Relaxed structures from a DFT study of gaseous Ge(NH2); name: amidogermanium

They can include metastable forms and fragments. An ion may have rearranged or come apart. Learned potentials proposed many of the starting structures.

The neutral form of Ge(NH2) (1 Ge, 2 H and 1 N atoms, doublet), relaxed in ωB97X-D3(BJ):
4
pbc="F F F"
Ge -0.375 0.656 -1.46
N 0.039 -0.068 0.152
H 0.555 0.415 0.873
H -0.219 -1.003 0.435

The cation of Ge(NH2) (1 Ge, 2 H and 1 N atoms, charge +1, singlet), relaxed in ωB97X-D3(BJ):
4
pbc="F F F"
Ge -0.377 0.646 -1.42
N 0.036 -0.061 0.134
H 0.567 0.414 0.86
H -0.226 -0.999 0.427

The anion of Ge(NH2) (1 Ge, 2 H and 1 N atoms, charge -1, triplet), relaxed in ωB97X-D3(BJ):
4
pbc="F F F"
Ge -0.316 0.646 -1.507
N -0.195 0.004 0.341
H 0.641 0.357 0.795
H -0.131 -1.008 0.371
